Relaxed structures: R-3m NaHF2(01-12) on Fm-3m MgS(100)

3 cells of NaHF2(01-12) on 4 of MgS(100), with [01-1-1] along [001]; the film is strained by +4.3% and +2.8% in the plane and −3.7% along its normal. The learned potential PET-MAD placed the film on the substrate, for up to three pairs of terminations. DFT then relaxed up to 6 Å on each side of the interface, with the rest of the substrate held and the rest of the film rigid, and the same atoms of each slab alone.

The interface (42 F, 21 H, 28 Mg, 21 Na and 28 S atoms), relaxed in r2SCAN+rVV10:
140
Lattice="3.6629 3.6629 0 -7.3259 7.3259 0 0 0 48" pbc="T T F"
S -1.833 5.491 6.949
S 1.83 5.491 6.949
S -5.496 9.153 6.949
S -1.833 9.153 6.949
Mg -0.003 3.662 7.133
Mg 3.66 3.662 7.133
Mg -3.666 7.325 7.133
Mg -0.003 7.325 7.133
Mg 1.831 1.831 9.561
S -0.001 3.66 9.64
Mg -1.832 5.494 9.561
Mg 1.831 5.494 9.561
S -3.664 7.323 9.64
S -0.001 7.323 9.64
Mg -1.832 9.156 9.561
S -3.664 10.986 9.64
Mg 0 0 12.204
S -1.831 1.832 12.204
S 1.831 1.832 12.204
Mg -3.663 3.663 12.204
Mg 0 3.663 12.204
S -5.494 5.494 12.204
S -1.831 5.494 12.204
Mg -3.663 7.326 12.204
S 0 0 14.795
Mg -1.831 1.832 14.795
Mg 1.831 1.832 14.795
S -3.663 3.663 14.795
S 0 3.663 14.795
Mg -5.494 5.494 14.795
Mg -1.831 5.494 14.795
S -3.663 7.326 14.795
Mg 0 0 17.385
S -1.831 1.832 17.385
S 1.831 1.832 17.385
Mg -3.663 3.663 17.385
Mg 0 3.663 17.385
S -5.494 5.494 17.385
S -1.831 5.494 17.385
Mg -3.663 7.326 17.385
S -3.668 7.32 19.883
S 0.009 0.019 19.993
Mg 1.828 1.869 20.014
S -0.014 3.649 20.021
S -3.644 3.671 19.993
Mg -1.794 5.491 20.015
Mg -1.841 9.148 19.962
Mg 1.814 5.477 20.063
Mg -3.696 7.293 22.285
S -1.846 9.142 22.535
Mg -0.064 3.598 22.629
Mg -3.639 3.75 22.615
S -1.832 5.573 22.622
Mg -7.237 7.35 22.616
S -5.415 9.157 22.62
S 1.78 5.443 22.691
F -0.14 3.516 24.692
F -3.833 4.059 24.697
F -6.925 7.157 24.696
Na 1.979 3.276 25.249
H -3.222 5.06 25.16
H -5.913 7.751 25.15
Na -2.617 8.345 25.174
H -1.034 2.619 25.264
Na -0.363 5.634 25.251
F -2.758 5.87 25.648
F -5.098 8.209 25.642
F -1.578 2.075 25.907
F 1.858 3.171 27.516
F -0.471 5.501 27.518
F -2.828 8.139 27.459
Na -0.443 3.202 27.84
H 2.679 3.91 27.88
Na -2.722 5.814 27.883
H 0.265 6.322 27.883
Na -5.156 8.247 27.881
H -2.081 8.888 27.856
F -0.172 0.938 28.233
F -2.709 3.474 28.234
F -4.978 5.992 28.216
F -0.205 3.41 30.129
F -2.647 5.852 30.129
F -5.089 8.294 30.129
Na -0.077 1.154 30.49
Na -2.519 3.596 30.49
H 0.533 4.205 30.489
Na -4.961 6.038 30.49
H -1.909 6.647 30.489
H -4.351 9.089 30.489
F 1.267 5.003 30.851
F -1.175 7.445 30.851
F -3.617 9.887 30.851
F 0.179 1.351 32.709
F -2.263 3.793 32.709
F -4.705 6.235 32.709
H 0.916 2.147 33.069
H -1.526 4.589 33.069
Na 1.527 5.2 33.069
H -3.968 7.031 33.069
Na -0.915 7.642 33.069
Na -3.357 10.084 33.069
F 1.651 2.945 33.43
F -0.791 5.387 33.43
F -3.233 7.829 33.43
F 1.783 5.398 35.288
F -0.659 7.84 35.288
F -3.101 10.282 35.288
H -1.142 2.53 35.648
Na 1.911 3.142 35.649
H -3.584 4.972 35.648
Na -0.531 5.584 35.649
H -6.026 7.414 35.648
Na -2.973 8.026 35.649
F -0.407 3.328 36.01
F -2.85 5.77 36.01
F -5.292 8.212 36.01
F 1.972 3.239 37.927
F -0.47 5.681 37.927
F -2.912 8.123 37.927
H 2.748 4.016 38.219
H 0.306 6.458 38.219
H -2.136 8.899 38.219
Na -0.302 3.407 38.278
Na -2.744 5.849 38.278
Na -5.186 8.291 38.278
F -0.142 1.126 38.518
F -2.584 3.568 38.518
F -5.026 6.01 38.518
F -0.301 3.408 40.596
F -2.743 5.85 40.596
F -5.185 8.292 40.596
Na -0.14 1.129 40.775
Na -2.583 3.571 40.775
Na -5.024 6.013 40.775
H 0.524 4.234 40.851
H -1.918 6.676 40.851
H -4.36 9.117 40.851
F 1.282 4.992 41.037
F -1.161 7.434 41.037
F -3.603 9.876 41.037

The strained slab of R-3m NaHF2(01-12) alone (42 F, 21 H and 21 Na atoms), relaxed in r2SCAN+rVV10:
84
Lattice="3.6629 3.6629 0 -7.3259 7.3259 0 0 0 30.24" pbc="T T F"
F 1.763 5.392 7.153
F -0.679 7.834 7.154
F -3.121 10.276 7.153
H -1.148 2.482 7.342
H -3.59 4.923 7.342
H -6.032 7.365 7.341
Na 1.962 3.15 7.429
Na -0.48 5.592 7.429
Na -2.922 8.034 7.429
F -0.312 3.317 7.597
F -2.755 5.759 7.597
F -5.196 8.201 7.597
F 1.962 3.148 9.675
F -0.481 5.59 9.675
F -2.923 8.032 9.675
Na -0.318 3.313 9.915
Na -2.76 5.755 9.915
Na -5.202 8.197 9.915
H 2.74 3.928 9.972
H 0.298 6.37 9.972
H -2.144 8.812 9.972
F -0.149 1.042 10.257
F -2.591 3.483 10.257
F -5.033 5.926 10.257
F -0.222 3.385 12.183
F -2.664 5.827 12.183
F -5.106 8.269 12.183
Na -0.095 1.129 12.543
Na -2.537 3.571 12.543
H 0.515 4.181 12.543
Na -4.979 6.013 12.543
H -1.927 6.623 12.543
H -4.369 9.065 12.543
F 1.25 4.979 12.904
F -1.192 7.421 12.904
F -3.634 9.863 12.904
F 0.161 1.327 14.762
F -2.281 3.769 14.762
F -4.723 6.211 14.762
H 0.899 2.122 15.122
H -1.543 4.564 15.122
Na 1.51 5.176 15.123
H -3.985 7.006 15.122
Na -0.932 7.618 15.123
Na -3.374 10.06 15.123
F 1.633 2.92 15.484
F -0.808 5.362 15.484
F -3.25 7.804 15.484
F 1.766 5.373 17.342
F -0.676 7.815 17.342
F -3.118 10.257 17.342
H -1.159 2.506 17.702
Na 1.893 3.117 17.702
H -3.601 4.948 17.702
Na -0.549 5.559 17.702
H -6.043 7.39 17.702
Na -2.99 8.001 17.702
F -0.425 3.304 18.063
F -2.867 5.746 18.063
F -5.309 8.188 18.063
F 1.954 3.214 19.981
F -0.488 5.656 19.981
F -2.93 8.098 19.981
Na -0.32 3.382 20.332
H 2.731 3.991 20.273
Na -2.761 5.824 20.332
H 0.289 6.433 20.273
Na -5.203 8.266 20.332
H -2.153 8.875 20.273
F -0.159 1.101 20.571
F -2.601 3.543 20.571
F -5.043 5.985 20.571
F -0.319 3.384 22.65
F -2.761 5.826 22.65
F -5.202 8.268 22.65
Na -0.158 1.104 22.828
Na -2.6 3.546 22.828
Na -5.042 5.988 22.828
H 0.506 4.209 22.905
H -1.935 6.651 22.905
H -4.378 9.093 22.905
F 1.264 4.968 23.091
F -1.178 7.41 23.091
F -3.62 9.852 23.091
